Relaxed structures from a DFT study of one added water molecule (whole or as two hydroxyls) in amorphous Ga2O3

They can include metastable forms and reference structures, such as a clean host or a free molecule. Learned potentials proposed many of the starting structures, and made any amorphous part.

A periodic cell (72 Ga, 2 H and 109 O atoms), relaxed in r2SCAN:
183
Lattice="12.9476 0 0 0 12.9476 0 0 0 12.9476" pbc="T T T"
O 10.42 0.381 0.127
Ga 2.112 1.074 0.054
O 12.102 6.046 0.069
O 2.611 7.042 0.306
O 0.102 8.515 0.301
Ga 9.166 4.829 0.436
Ga 1.979 8.759 0.378
O 6.083 11.544 0.401
Ga 6.398 6.015 0.476
O 4.304 9.619 0.525
Ga 12.285 10.232 0.497
O 0.352 0.938 0.647
Ga 6.251 9.652 0.861
O 0.29 3.648 1
O 10.495 3.698 0.998
O 8.189 9.613 0.951
Ga 6.986 2.776 1.128
O 3.617 3.858 1.075
O 7.463 4.652 1.138
Ga 9.951 1.879 1.162
Ga 3.336 11.088 1.15
O 5.624 1.359 1.306
O 9.489 6.456 1.254
Ga 3.539 5.703 1.419
Ga 11.311 6.956 1.473
O 6.718 7.507 1.534
O 10.508 8.645 1.685
O 2.711 1.483 1.78
O 1.971 9.988 1.798
Ga 8.594 7.987 1.886
Ga 5.682 12.584 1.893
Ga 4.279 2.481 2.13
Ga 0.105 1.908 2.212
O 8.363 1.898 2.195
O 12.023 10.814 2.232
Ga 0.414 4.773 2.455
O 11.226 1.543 2.572
O 2.111 5.519 2.636
O 3.972 12.106 2.561
O 4.957 5.999 2.689
O 5.97 9.719 2.713
O 5.938 3.315 2.789
O 12.237 6.215 2.917
Ga 5.395 7.909 3.001
O 3.54 8.065 3.051
Ga 10.668 9.818 3.117
O 6.961 12.252 3.172
O 0.878 0.446 3.28
Ga 2.78 0.493 3.447
Ga 0.036 11.79 3.48
Ga 7.848 0.854 3.573
O 0.258 3.272 3.557
Ga 6.147 4.915 3.601
O 8.256 8.466 3.684
Ga 2.375 9.421 3.676
O 9.25 10.898 3.682
Ga 7.399 10.35 3.78
O 3.975 1.959 3.904
Ga 2.595 6.701 3.939
O 7.741 5.602 4.207
O 1.281 7.959 4.199
Ga 10.727 1.981 4.289
O 11.338 8.593 4.283
O 1.41 10.863 4.298
O 9.394 0.733 4.643
O 10.303 3.729 4.555
Ga 12.629 7.161 4.553
O 11.632 11.892 4.725
O 5.744 7.612 4.819
O 6.992 1.783 4.949
Ga 5.303 2.545 5.042
Ga 7.667 7.332 5.047
O 2.784 0.085 5.342
O 5.472 4.424 5.308
Ga 9.1 4.816 5.266
O 3.507 9.789 5.275
Ga 9.78 11.763 5.29
Ga 0.019 3.358 5.402
O 0.36 5.362 5.431
O 6.579 10.178 5.449
O 3.053 5.905 5.469
O 12.072 1.596 5.592
O 9.543 6.703 5.715
Ga 2.396 11.255 5.884
Ga 10.546 8.331 5.96
Ga 5.06 9.009 6.04
O 1.75 3.11 6.107
O 8.059 12.312 6.152
Ga 8.225 1.181 6.314
O 9.898 10.006 6.252
Ga 12.203 12.778 6.27
Ga 4.643 5.705 6.384
O 12.121 7.462 6.369
Ga 2.658 1.558 6.485
O 4.461 1.987 6.614
Ga 1.951 4.933 6.663
O 0.726 11.89 6.843
O 7.433 7.468 6.891
O 12.104 3.837 7.018
O 8.394 4.662 7.002
Ga 6.779 11.29 6.989
O 9.563 2.156 7.114
Ga 12.251 5.762 7.146
O 10.582 12.377 7.104
O 4.668 7.353 7.248
O 3.598 4.706 7.618
O 7.154 1.952 7.667
Ga 8.996 6.383 7.688
O 5.546 9.897 7.702
O 3.026 11.096 7.699
Ga 11.127 2.632 7.911
Ga 9.903 10.85 7.922
Ga 5.482 1.41 8.019
O 5.632 12.514 7.986
O 0.94 5.729 8.065
Ga 7.603 8.847 8.106
O 2.023 1.011 8.169
O 10.791 5.893 8.23
O 9.459 8.233 8.229
Ga 8.411 3.243 8.257
O 8.06 10.631 8.272
Ga 1.693 12.134 8.439
O 12.277 1.437 8.796
Ga 4.539 11.206 8.792
Ga 5.072 7.155 9.024
O 10.092 3.445 9.277
Ga 3.823 4.003 9.282
H 11.807 0.796 9.409
O 4.565 2.251 9.413
O 1.799 3.513 9.416
O 5.475 5.36 9.352
O 6.64 8.031 9.446
O 10.833 10.247 9.375
O 8.586 5.943 9.48
Ga 1.069 1.863 9.56
Ga 0.85 5.071 9.812
Ga 10.345 8.501 9.83
O 0.818 11.332 9.792
O 7.436 3.385 9.912
Ga 10.498 5.396 10.032
O 3.297 12.37 10.021
H 0.641 9.035 10.095
Ga 7.106 5.15 10.219
O 8.829 1.253 10.496
O 4.071 7.732 10.508
O 5.249 10.715 10.502
O 12.783 9.003 10.624
Ga 4.166 0.904 10.709
O 12.238 4.66 10.662
O 11.084 7.1 10.696
Ga 12.087 10.909 10.659
O 11.306 12.692 10.658
O 1.326 6.521 10.901
O 6.006 0.548 11.02
O 3.415 4.691 10.975
O 1.011 0.934 11.133
Ga 9.811 2.784 11.068
Ga 7.362 7.907 11.108
O 8.937 8.775 11.074
Ga 7.151 2.068 11.245
Ga 1.905 11.469 11.334
Ga 3.143 6.472 11.537
Ga 4.416 9.334 11.542
Ga 6.431 11.765 11.532
Ga 9.611 12.86 11.471
O 9.696 4.601 11.602
O 8.296 11.548 11.588
Ga 12.694 7.312 11.669
O 2.504 9.676 11.694
O 11.496 2.423 11.766
O 7.246 6.2 11.768
O 3.394 1.98 11.957
Ga 12.236 0.691 12.101
O 6.222 8.916 12.085
O 10.876 10.352 12.242
O 6.003 3.204 12.268
Ga 4.244 3.671 12.303
O 0.208 11.406 12.283
Ga 9.113 10.046 12.398
Ga 11.963 4.111 12.621
O 8.385 2.403 12.688
O 4.707 5.807 12.835
O 2.848 12.277 12.764

A periodic cell (72 Ga, 2 H and 109 O atoms), relaxed in HSE06:
183
Lattice="12.9476 0 0 0 12.9476 0 0 0 12.9476" pbc="T T T"
O 10.421 0.406 0.122
Ga 2.115 1.071 0.059
O 12.085 6.058 0.07
O 2.631 7.05 0.304
O 0.113 8.521 0.285
Ga 9.16 4.827 0.431
Ga 1.982 8.759 0.372
O 6.099 11.553 0.397
Ga 6.401 6.017 0.463
O 4.318 9.64 0.516
Ga 12.289 10.227 0.488
O 0.353 0.965 0.635
O 8.192 9.598 0.936
Ga 6.257 9.664 0.853
O 0.279 3.662 1.009
O 10.489 3.701 0.985
Ga 6.984 2.78 1.131
O 3.621 3.856 1.083
O 7.458 4.653 1.12
Ga 3.335 11.087 1.148
Ga 9.945 1.888 1.164
O 5.633 1.361 1.328
O 9.478 6.445 1.269
Ga 3.545 5.699 1.424
Ga 11.294 6.937 1.487
O 6.712 7.497 1.535
O 10.503 8.628 1.693
O 2.721 1.481 1.779
O 1.989 9.975 1.798
Ga 8.585 7.982 1.887
Ga 5.689 12.582 1.893
Ga 4.286 2.479 2.134
Ga 0.097 1.906 2.214
O 8.36 1.892 2.192
O 12.028 10.798 2.228
Ga 0.425 4.77 2.466
O 3.976 12.11 2.549
O 11.221 1.56 2.573
O 2.114 5.529 2.635
O 4.943 6.005 2.711
O 5.987 9.716 2.702
O 5.938 3.327 2.789
O 12.244 6.21 2.92
Ga 5.401 7.914 3
O 3.548 8.069 3.067
Ga 10.672 9.808 3.112
O 6.971 12.252 3.165
O 0.882 0.429 3.252
Ga 2.782 0.494 3.438
Ga 0.039 11.778 3.474
Ga 7.848 0.854 3.573
O 0.264 3.267 3.56
Ga 6.129 4.918 3.616
O 8.254 8.46 3.681
Ga 2.376 9.414 3.684
O 9.255 10.881 3.69
Ga 7.4 10.349 3.781
O 3.982 1.953 3.902
Ga 2.616 6.696 3.944
O 7.721 5.601 4.224
O 1.297 7.946 4.208
Ga 10.72 1.979 4.291
O 11.351 8.587 4.274
O 1.409 10.854 4.297
Ga 12.642 7.157 4.549
O 9.39 0.73 4.643
O 10.269 3.715 4.555
O 11.633 11.891 4.712
O 5.751 7.636 4.816
O 6.986 1.77 4.949
Ga 5.301 2.536 5.047
Ga 7.662 7.334 5.046
O 2.768 0.089 5.334
O 5.461 4.415 5.319
Ga 9.089 4.819 5.267
O 3.504 9.794 5.281
Ga 9.782 11.756 5.29
Ga 0.025 3.345 5.403
O 0.366 5.349 5.437
O 6.575 10.192 5.445
O 3.053 5.894 5.475
O 12.074 1.588 5.579
O 9.543 6.7 5.712
Ga 10.553 8.32 5.94
Ga 2.394 11.258 5.881
Ga 5.061 9.019 6.036
O 1.745 3.099 6.12
O 9.917 9.992 6.249
O 8.067 12.311 6.16
Ga 8.223 1.178 6.315
Ga 12.202 12.771 6.255
Ga 4.629 5.687 6.405
O 12.119 7.445 6.355
Ga 2.655 1.55 6.488
O 4.457 1.968 6.612
Ga 1.942 4.927 6.663
O 0.725 11.892 6.839
O 7.451 7.473 6.887
O 12.085 3.832 7
O 8.404 4.659 7.005
Ga 6.784 11.287 6.989
O 9.557 2.14 7.133
Ga 12.248 5.753 7.142
O 10.592 12.357 7.091
O 4.68 7.342 7.247
O 3.584 4.697 7.629
O 7.147 1.96 7.658
Ga 9.005 6.38 7.686
O 5.54 9.906 7.694
O 3.028 11.112 7.696
Ga 11.116 2.643 7.917
Ga 9.913 10.835 7.913
Ga 5.483 1.408 8.017
O 5.642 12.515 7.99
O 0.928 5.71 8.068
Ga 7.619 8.837 8.107
O 2.007 1.005 8.169
O 10.794 5.888 8.229
O 9.463 8.229 8.24
Ga 8.406 3.242 8.259
O 8.069 10.618 8.255
Ga 1.687 12.128 8.436
O 12.268 1.458 8.807
Ga 4.542 11.213 8.789
Ga 5.075 7.16 9.025
O 10.085 3.45 9.279
Ga 3.812 3.996 9.29
O 5.474 5.368 9.346
H 11.805 0.816 9.413
O 4.558 2.246 9.406
O 1.795 3.513 9.443
O 6.641 8.039 9.441
O 10.835 10.251 9.377
O 8.587 5.946 9.473
Ga 1.067 1.863 9.559
Ga 0.843 5.072 9.819
Ga 10.345 8.509 9.835
O 0.822 11.332 9.793
O 7.431 3.39 9.912
Ga 10.496 5.406 10.034
O 3.304 12.373 10.025
H 0.625 9.038 10.078
Ga 7.105 5.158 10.203
O 8.83 1.267 10.512
O 4.076 7.732 10.512
O 5.253 10.723 10.502
O 12.781 9.006 10.621
Ga 4.17 0.905 10.71
O 12.232 4.676 10.672
O 11.09 7.108 10.687
Ga 12.089 10.917 10.663
O 11.308 12.698 10.668
O 1.326 6.515 10.909
O 6.008 0.555 11.023
O 3.431 4.692 10.981
O 1.005 0.94 11.128
Ga 9.809 2.797 11.072
Ga 7.359 7.916 11.103
O 8.936 8.777 11.076
Ga 7.151 2.078 11.252
Ga 1.904 11.465 11.335
Ga 3.148 6.472 11.538
Ga 4.422 9.341 11.54
Ga 6.436 11.773 11.53
Ga 9.614 12.871 11.475
O 9.682 4.611 11.598
O 8.302 11.557 11.59
Ga 12.693 7.314 11.669
O 2.516 9.682 11.701
O 11.494 2.442 11.761
O 7.231 6.21 11.751
O 3.393 1.975 11.957
Ga 12.235 0.719 12.093
O 6.223 8.919 12.083
O 10.874 10.357 12.247
O 5.992 3.189 12.279
Ga 4.24 3.666 12.312
O 0.212 11.397 12.279
Ga 9.113 10.052 12.393
Ga 11.962 4.122 12.628
O 8.38 2.414 12.691
O 4.708 5.797 12.846
O 2.835 12.274 12.768

A periodic cell (72 Ga and 108 O atoms), relaxed in r2SCAN:
180
Lattice="12.9476 0 0 0 12.9476 0 0 0 12.9476" pbc="T T T"
Ga 2.096 1.025 0.027
O 0.175 8.53 0.004
O 10.383 0.45 0.145
O 12.084 5.987 0.202
O 2.571 6.992 0.298
Ga 2.032 8.738 0.307
Ga 9.097 4.784 0.432
O 6.085 11.55 0.399
Ga 6.378 6.028 0.496
O 4.324 9.601 0.514
Ga 12.303 10.19 0.476
O 0.327 0.94 0.568
Ga 6.269 9.666 0.875
O 0.286 3.62 1.009
O 10.466 3.723 1.049
O 3.638 3.857 1.049
O 8.22 9.646 0.995
Ga 6.952 2.774 1.143
Ga 3.333 11.063 1.136
Ga 9.942 1.905 1.197
O 7.402 4.653 1.188
O 5.602 1.362 1.316
O 9.426 6.415 1.302
Ga 3.547 5.701 1.414
O 6.718 7.539 1.521
Ga 11.22 6.861 1.585
O 2.692 1.47 1.746
O 10.544 8.607 1.655
O 1.967 9.936 1.751
Ga 8.581 7.991 1.891
Ga 5.685 12.581 1.897
Ga 4.247 2.476 2.129
Ga 0.115 1.877 2.187
O 8.322 1.867 2.163
O 12.056 10.777 2.233
Ga 0.446 4.74 2.471
O 3.968 12.092 2.538
O 11.236 1.551 2.563
O 2.139 5.497 2.645
O 5 5.995 2.659
O 5.995 9.73 2.726
O 5.913 3.295 2.856
O 12.244 6.162 2.959
Ga 5.416 7.919 3.004
O 3.564 8.05 3.039
Ga 10.68 9.792 3.095
O 0.882 0.405 3.214
O 6.982 12.245 3.159
Ga 2.768 0.469 3.424
Ga 0.01 11.784 3.55
Ga 7.87 0.842 3.584
O 0.301 3.243 3.554
Ga 6.177 4.925 3.61
O 8.293 8.473 3.688
Ga 2.394 9.408 3.657
O 9.307 10.898 3.71
Ga 7.44 10.37 3.786
O 3.934 1.955 3.893
Ga 2.628 6.685 3.947
O 7.756 5.625 4.236
O 1.314 7.945 4.179
O 11.377 8.562 4.242
Ga 10.735 2 4.279
O 1.43 10.844 4.282
O 10.185 3.724 4.429
O 9.418 0.737 4.632
Ga 12.684 7.127 4.559
O 5.778 7.626 4.816
O 11.699 11.97 4.848
O 6.997 1.759 4.953
Ga 5.319 2.551 4.98
Ga 7.695 7.351 5.065
O 2.798 0.061 5.313
O 5.506 4.425 5.319
Ga 9.117 4.823 5.299
O 3.534 9.782 5.261
Ga 9.869 11.779 5.323
Ga 0.038 3.362 5.395
O 0.453 5.372 5.398
O 12.086 1.644 5.534
O 3.112 5.898 5.47
O 6.615 10.188 5.451
O 9.579 6.718 5.741
Ga 10.598 8.333 5.916
Ga 2.396 11.24 5.88
Ga 5.091 9.017 6.029
O 8.094 12.319 6.128
O 1.738 3.084 6.162
Ga 8.251 1.186 6.315
O 9.964 9.99 6.272
Ga 4.684 5.687 6.413
O 12.163 7.458 6.354
Ga 2.689 1.527 6.465
Ga 12.234 12.945 6.495
O 4.489 1.992 6.572
Ga 1.979 4.927 6.637
O 11.93 3.946 6.859
O 7.481 7.504 6.911
O 0.761 11.907 6.857
O 8.437 4.712 7.049
Ga 6.838 11.307 6.985
O 9.582 2.188 7.084
Ga 12.258 5.779 7.148
O 4.711 7.351 7.246
O 10.577 12.366 7.154
O 3.609 4.702 7.632
O 7.188 1.955 7.689
Ga 9.036 6.44 7.724
O 5.623 9.878 7.704
O 3.059 11.033 7.691
Ga 11.188 2.615 7.869
Ga 5.504 1.406 7.975
Ga 9.978 10.808 7.954
O 5.65 12.505 7.966
O 0.944 5.673 8.053
Ga 7.593 8.893 8.125
O 2.208 0.941 8.178
Ga 8.465 3.251 8.248
O 12.45 1.385 8.292
O 10.842 5.996 8.286
O 9.454 8.298 8.307
O 8.12 10.664 8.293
Ga 1.732 12.078 8.447
Ga 4.575 11.175 8.767
Ga 5.125 7.144 9.018
O 10.17 3.464 9.261
Ga 3.751 3.909 9.257
O 5.551 5.367 9.316
Ga 0.978 1.788 9.354
O 4.601 2.223 9.401
O 1.792 3.45 9.41
O 10.998 10.209 9.411
O 8.66 6.021 9.544
O 6.675 8.047 9.475
Ga 0.903 5.036 9.799
O 0.808 11.233 9.773
O 7.542 3.43 9.943
Ga 10.336 8.534 9.891
O 3.294 12.292 10.027
Ga 10.576 5.468 10.056
Ga 7.152 5.19 10.203
O 8.777 1.279 10.53
O 4.145 7.706 10.518
O 5.294 10.705 10.479
O 11.359 7.267 10.649
Ga 4.149 0.859 10.661
O 12.298 4.811 10.747
Ga 12.062 11.152 10.655
O 11.232 12.781 10.702
O 3.466 4.655 10.946
O 1.414 6.489 10.886
O 5.994 0.545 11.026
O 0.941 0.956 11.003
Ga 9.756 2.85 11.032
Ga 7.396 7.893 11.131
Ga 7.131 2.092 11.241
O 8.995 8.721 11.178
Ga 1.939 11.373 11.291
Ga 3.231 6.443 11.542
Ga 4.479 9.32 11.519
Ga 6.441 11.766 11.53
Ga 9.566 12.911 11.523
O 9.787 4.683 11.63
O 2.574 9.625 11.639
O 8.305 11.542 11.598
O 11.454 2.517 11.728
O 7.264 6.187 11.801
Ga 12.797 7.023 11.788
O 3.371 1.922 11.922
Ga 12.227 0.844 11.991
O 6.284 8.952 12.09
O 10.9 10.363 12.223
O 0.252 11.294 12.222
O 5.98 3.185 12.276
Ga 4.212 3.591 12.274
Ga 9.138 10.067 12.437
O 8.397 2.556 12.673
Ga 11.909 4.093 12.69
O 2.822 12.233 12.742
O 4.699 5.851 12.827

A periodic cell (72 Ga, 2 H and 109 O atoms), relaxed in r2SCAN:
183
Lattice="12.9476 0 0 0 12.9476 0 0 0 12.9476" pbc="T T T"
Ga 2.146 1.159 0.091
O 12.138 6.053 0.199
O 0.214 8.59 0.167
O 2.67 7.095 0.311
O 10.484 0.412 0.376
Ga 2.095 8.833 0.387
O 5.969 11.604 0.407
Ga 9.164 4.817 0.488
Ga 6.447 5.928 0.538
O 4.188 9.672 0.5
Ga 12.306 10.232 0.477
O 0.406 0.926 0.741
Ga 7.018 2.547 0.92
Ga 6.201 9.726 0.86
O 0.174 3.638 0.953
O 8.148 9.639 0.97
O 10.406 3.594 1.058
O 3.715 3.894 1.092
O 7.442 4.441 1.1
Ga 3.291 11.177 1.175
O 5.568 1.443 1.444
Ga 3.576 5.741 1.431
O 9.429 6.405 1.414
Ga 10.054 1.843 1.466
Ga 11.232 6.929 1.541
O 6.742 7.431 1.588
O 10.482 8.65 1.66
O 2.674 1.57 1.836
O 1.946 10.047 1.815
Ga 8.554 8.005 1.918
Ga 5.651 12.63 1.933
O 8.341 1.92 2.225
O 12.032 10.827 2.22
Ga 0.17 1.956 2.263
Ga 4.233 2.572 2.268
Ga 0.403 4.846 2.307
O 2.107 5.567 2.592
O 3.945 12.161 2.6
O 4.953 6.005 2.75
O 5.956 9.72 2.699
O 11.331 1.557 2.797
O 12.227 6.229 2.95
Ga 5.406 7.908 3.021
O 3.553 8.09 3.048
Ga 10.662 9.838 3.087
O 5.806 3.324 3.164
O 6.966 12.263 3.156
O 0.871 0.485 3.375
Ga 2.753 0.527 3.518
O 0.346 3.375 3.515
Ga 0.034 11.811 3.495
Ga 7.822 0.882 3.613
O 8.251 8.512 3.716
Ga 2.401 9.456 3.681
O 9.261 10.913 3.689
Ga 6.123 4.989 3.764
Ga 7.394 10.372 3.782
Ga 2.6 6.707 3.947
O 3.825 2.014 4.015
O 7.752 5.677 4.247
O 1.316 8.004 4.191
O 11.371 8.623 4.244
O 1.423 10.893 4.304
O 10.146 3.731 4.428
Ga 10.71 2.015 4.475
Ga 12.682 7.194 4.547
O 9.391 0.72 4.645
O 11.634 11.935 4.747
O 5.756 7.654 4.849
O 6.933 1.698 5.019
Ga 5.305 2.631 5.003
Ga 7.674 7.389 5.104
Ga 0.134 3.625 5.294
Ga 9.106 4.864 5.302
O 3.513 9.819 5.297
Ga 9.781 11.766 5.31
O 2.769 0.1 5.422
O 0.553 5.525 5.366
O 5.572 4.501 5.512
O 3.152 5.95 5.473
O 6.562 10.217 5.45
O 12.028 1.654 5.849
O 9.559 6.765 5.757
Ga 10.567 8.365 5.899
Ga 2.39 11.263 5.914
Ga 5.063 9.044 6.065
O 1.718 3.201 6.192
O 8.082 12.295 6.166
Ga 8.2 1.163 6.345
O 9.908 10.006 6.276
Ga 12.196 12.746 6.329
O 12.147 7.521 6.361
Ga 2.652 1.625 6.506
Ga 4.69 5.773 6.487
O 4.452 2.086 6.619
O 11.897 4.103 6.659
Ga 1.998 5.05 6.683
O 0.702 11.818 6.859
O 9.561 2.212 6.98
O 8.451 4.737 7.046
O 7.442 7.515 6.952
Ga 6.782 11.315 7.003
Ga 12.219 5.878 7.206
O 10.584 12.351 7.158
O 4.665 7.437 7.303
Ga 11.268 2.636 7.517
O 7.213 1.924 7.742
O 3.573 4.835 7.711
O 5.572 9.926 7.734
Ga 9.02 6.454 7.762
O 2.997 11.073 7.751
O 5.591 12.546 7.925
Ga 5.498 1.455 7.979
Ga 9.91 10.813 7.971
O 0.899 5.714 8.094
O 1.92 1.029 8.151
Ga 8.51 3.272 8.243
Ga 7.56 8.896 8.182
O 10.816 6.026 8.334
O 8.064 10.675 8.314
O 9.407 8.307 8.352
Ga 1.659 12.148 8.437
Ga 4.534 11.255 8.8
O 12.176 1.728 8.879
O 10.225 3.469 9.108
Ga 5.071 7.202 9.075
Ga 3.781 3.994 9.308
O 4.553 2.279 9.374
O 5.506 5.427 9.377
O 10.92 10.22 9.42
O 1.818 3.483 9.486
O 6.632 8.068 9.535
H 0.404 8.661 9.542
Ga 0.975 1.853 9.585
O 8.639 5.975 9.566
O 7.466 3.45 9.826
Ga 0.867 5.032 9.845
O 0.699 11.453 9.804
Ga 10.282 8.518 9.952
O 3.279 12.421 10.012
Ga 10.497 5.355 10.099
Ga 10.722 1.968 10.161
Ga 7.125 5.182 10.237
O 8.985 1.245 10.317
O 4.025 7.781 10.526
O 0.32 8.883 10.477
O 5.255 10.761 10.511
Ga 4.178 0.956 10.675
O 12.245 4.69 10.669
O 11.218 7.201 10.732
Ga 11.938 11.191 10.667
H 1.229 9.213 10.772
O 6.02 0.564 10.851
O 11.132 12.857 10.864
Ga 7.281 2.057 11.018
O 3.499 4.683 11.01
O 1.38 6.418 10.98
O 1.078 0.878 11.175
Ga 7.328 7.918 11.21
O 8.891 8.813 11.175
Ga 1.84 11.706 11.312
Ga 4.371 9.407 11.513
Ga 6.418 11.849 11.545
Ga 3.206 6.455 11.569
O 2.442 9.803 11.618
O 11.625 2.347 11.72
O 8.272 11.647 11.727
O 9.948 4.718 11.789
O 7.294 6.19 11.836
Ga 12.767 7.2 11.769
Ga 9.334 0.258 11.874
O 3.465 1.999 11.988
O 6.138 8.914 12.145
O 6.098 3.174 12.161
O 10.902 10.302 12.212
Ga 12.241 0.637 12.27
Ga 4.35 3.665 12.321
O 0.138 11.498 12.28
Ga 9.115 10.134 12.448
Ga 11.743 4.073 12.544
O 8.058 1.569 12.64
O 2.829 12.347 12.793
O 4.758 5.829 12.861

A periodic cell (72 Ga, 2 H and 109 O atoms), relaxed in HSE06:
183
Lattice="12.9476 0 0 0 12.9476 0 0 0 12.9476" pbc="T T T"
Ga 2.152 1.153 0.1
O 0.216 8.598 0.141
O 12.126 6.067 0.199
O 2.693 7.105 0.309
O 10.488 0.435 0.369
Ga 2.089 8.831 0.374
O 5.984 11.618 0.403
Ga 9.165 4.821 0.489
Ga 6.453 5.927 0.52
O 4.207 9.693 0.493
Ga 12.305 10.233 0.468
O 0.407 0.96 0.728
Ga 7.022 2.542 0.91
Ga 6.207 9.745 0.85
O 10.396 3.592 1.046
O 0.156 3.655 0.972
O 8.15 9.624 0.955
O 3.719 3.889 1.1
O 7.442 4.436 1.071
Ga 3.289 11.171 1.173
Ga 3.58 5.737 1.437
O 9.425 6.4 1.424
O 5.584 1.449 1.471
Ga 10.049 1.848 1.469
Ga 11.224 6.92 1.552
O 6.74 7.41 1.593
O 10.476 8.636 1.673
O 2.69 1.565 1.835
O 1.961 10.03 1.811
Ga 8.546 8.001 1.919
Ga 5.654 12.631 1.934
O 8.338 1.912 2.221
O 12.036 10.813 2.216
Ga 0.156 1.959 2.264
Ga 4.24 2.572 2.277
Ga 0.411 4.845 2.329
O 2.111 5.577 2.596
O 3.947 12.162 2.587
O 5.976 9.716 2.687
O 11.323 1.575 2.801
O 4.929 6.015 2.778
O 12.234 6.229 2.954
Ga 5.412 7.915 3.02
O 3.563 8.1 3.065
Ga 10.665 9.83 3.086
O 5.789 3.342 3.188
O 6.97 12.264 3.152
O 0.873 0.469 3.342
Ga 2.752 0.527 3.509
O 0.349 3.368 3.525
Ga 0.034 11.801 3.49
Ga 7.82 0.882 3.613
O 8.249 8.509 3.714
Ga 2.398 9.449 3.689
O 9.264 10.9 3.697
Ga 6.094 5.003 3.796
Ga 7.395 10.373 3.784
O 3.831 2.001 4.014
Ga 2.63 6.705 3.953
O 1.333 7.988 4.202
O 11.384 8.621 4.243
O 7.73 5.678 4.268
O 1.418 10.885 4.302
Ga 10.7 2.014 4.481
O 10.13 3.724 4.451
Ga 12.695 7.192 4.548
O 9.385 0.718 4.644
O 11.634 11.939 4.737
O 5.764 7.677 4.845
O 6.929 1.692 5.018
Ga 5.302 2.628 5.006
Ga 7.67 7.394 5.104
Ga 0.137 3.615 5.302
Ga 9.094 4.871 5.304
O 3.507 9.825 5.303
Ga 9.781 11.763 5.312
O 2.746 0.102 5.413
O 0.55 5.512 5.378
O 6.559 10.229 5.446
O 5.556 4.5 5.536
O 3.149 5.945 5.489
O 12.017 1.649 5.848
O 9.559 6.765 5.754
Ga 10.575 8.358 5.888
Ga 2.383 11.265 5.912
Ga 5.061 9.053 6.062
O 1.718 3.193 6.197
O 8.085 12.298 6.172
Ga 8.192 1.164 6.345
O 9.926 9.997 6.275
Ga 12.192 12.741 6.319
O 12.147 7.507 6.352
Ga 2.647 1.615 6.507
Ga 4.674 5.758 6.524
O 4.446 2.066 6.616
O 11.904 4.092 6.664
Ga 1.988 5.044 6.684
O 7.461 7.524 6.949
O 0.699 11.821 6.857
O 9.551 2.202 6.992
O 8.456 4.739 7.049
Ga 6.784 11.314 7.002
O 10.588 12.336 7.146
Ga 12.219 5.87 7.202
O 4.673 7.434 7.304
Ga 11.254 2.636 7.517
O 7.204 1.934 7.737
O 3.552 4.823 7.73
O 5.564 9.937 7.724
O 2.995 11.088 7.749
Ga 9.03 6.454 7.759
O 5.597 12.546 7.929
Ga 5.495 1.452 7.977
Ga 9.918 10.803 7.964
O 0.892 5.703 8.099
O 1.905 1.024 8.152
Ga 8.503 3.274 8.244
Ga 7.581 8.891 8.181
O 10.82 6.023 8.33
O 8.072 10.666 8.297
O 9.421 8.309 8.356
Ga 1.65 12.142 8.437
Ga 4.534 11.258 8.795
O 12.162 1.741 8.882
O 10.216 3.475 9.103
Ga 5.079 7.218 9.077
Ga 3.739 3.964 9.314
O 4.537 2.266 9.366
O 5.521 5.451 9.355
O 10.918 10.233 9.427
O 1.802 3.477 9.512
O 6.637 8.09 9.532
H 0.469 8.598 9.508
Ga 0.959 1.845 9.583
O 8.646 5.981 9.56
O 7.464 3.457 9.831
Ga 0.858 5.033 9.849
O 0.695 11.451 9.806
Ga 10.29 8.529 9.954
O 3.276 12.419 10.019
Ga 10.497 5.37 10.101
Ga 10.714 1.991 10.164
Ga 7.126 5.196 10.213
O 8.989 1.258 10.325
O 0.364 8.842 10.432
O 4.034 7.781 10.534
O 5.252 10.769 10.512
Ga 4.175 0.951 10.675
O 12.239 4.708 10.675
O 11.228 7.213 10.723
H 1.251 9.19 10.737
Ga 11.933 11.212 10.668
O 6.017 0.568 10.849
O 11.132 12.87 10.871
Ga 7.277 2.061 11.019
O 3.526 4.681 11.007
O 1.389 6.396 10.996
O 1.066 0.876 11.167
Ga 7.328 7.93 11.205
O 8.895 8.816 11.17
Ga 1.835 11.701 11.313
Ga 4.376 9.413 11.516
Ga 6.421 11.856 11.54
Ga 3.217 6.449 11.57
O 2.451 9.805 11.624
O 11.625 2.367 11.712
O 8.275 11.655 11.728
O 9.952 4.739 11.794
O 7.279 6.201 11.815
Ga 12.768 7.192 11.765
Ga 9.336 0.265 11.874
O 3.457 1.992 11.986
O 6.144 8.921 12.144
O 6.086 3.151 12.168
O 10.897 10.311 12.214
Ga 12.245 0.664 12.259
Ga 4.346 3.655 12.328
O 0.135 11.496 12.275
Ga 9.113 10.136 12.439
Ga 11.738 4.087 12.549
O 8.055 1.567 12.634
O 2.812 12.341 12.798
O 4.758 5.814 12.873
